Relaxed structures: Pnnm PtGe2(101) on Fd-3m C(111)

2 cells of PtGe2(101) on 15 of C(111), with [1-1-1] along [3-41]; the film is strained by +1.2% and +1.1% in the plane and −1.0% along its normal. The learned potential PET-MAD placed the film on the substrate, for up to three pairs of terminations. DFT then relaxed up to 6 Å on each side of the interface, with the rest of the substrate held and the rest of the film rigid, and the same atoms of each slab alone.

The strained slab of Pnnm PtGe2(101) alone (40 Ge and 20 Pt atoms), relaxed in r2SCAN+rVV10:
60
Lattice="-2.5165 8.7173 0 -8.8076 -2.1793 0 0 0 24" pbc="T T F"
Ge -5.445 1.34 6.569
Ge -9.008 1.71 6.569
Ge -2.3 6.788 6.57
Ge -5.862 7.158 6.569
Pt -7.411 -0.124 6.914
Pt -3.06 0.875 6.913
Pt -8.723 4.144 6.913
Pt -4.266 5.324 6.914
Ge -0.586 0.496 7.007
Ge -2.701 3.371 7.012
Ge -6.249 3.764 7.007
Ge -8.363 6.64 7.012
Ge -4.209 0.666 9.091
Ge -7.814 0.977 9.085
Ge -9.872 3.934 9.091
Ge -4.668 6.425 9.085
Pt -6.122 -0.947 9.417
Pt -1.704 0.171 9.417
Pt -7.366 3.44 9.417
Pt -2.977 4.501 9.417
Ge -1.344 2.629 9.788
Ge -4.928 2.959 9.774
Ge -7.006 5.898 9.788
Ge -10.59 6.228 9.774
Ge -3.034 -0.029 11.592
Ge -6.64 0.32 11.569
Ge -8.696 3.24 11.592
Ge -3.495 5.768 11.569
Pt -6.214 2.756 11.998
Pt -1.808 3.845 11.998
Pt -7.47 7.114 11.998
Pt -3.068 8.204 11.998
Ge -8.931 -0.256 12.424
Ge -3.731 2.27 12.401
Ge -5.785 5.192 12.424
Ge -9.393 5.539 12.401
Ge -5.401 -0.388 14.226
Ge -7.489 2.532 14.234
Ge -2.255 5.06 14.226
Ge -4.343 7.98 14.234
Pt -9.437 0.996 14.582
Pt -5.044 2.067 14.581
Pt -10.706 5.336 14.581
Pt -6.292 6.444 14.582
Ge -7.754 -0.933 14.911
Ge -2.538 1.577 14.902
Ge -4.608 4.515 14.911
Ge -8.2 4.846 14.902
Ge -6.181 1.732 16.977
Ge -9.72 2.144 16.977
Ge -3.036 7.181 16.977
Ge -6.575 7.592 16.977
Pt -8.149 0.171 17.071
Pt -3.687 1.359 17.066
Pt -9.349 4.628 17.066
Pt -5.004 5.619 17.071
Ge -1.302 0.874 17.401
Ge -3.389 3.795 17.405
Ge -6.964 4.143 17.401
Ge -9.051 7.064 17.405
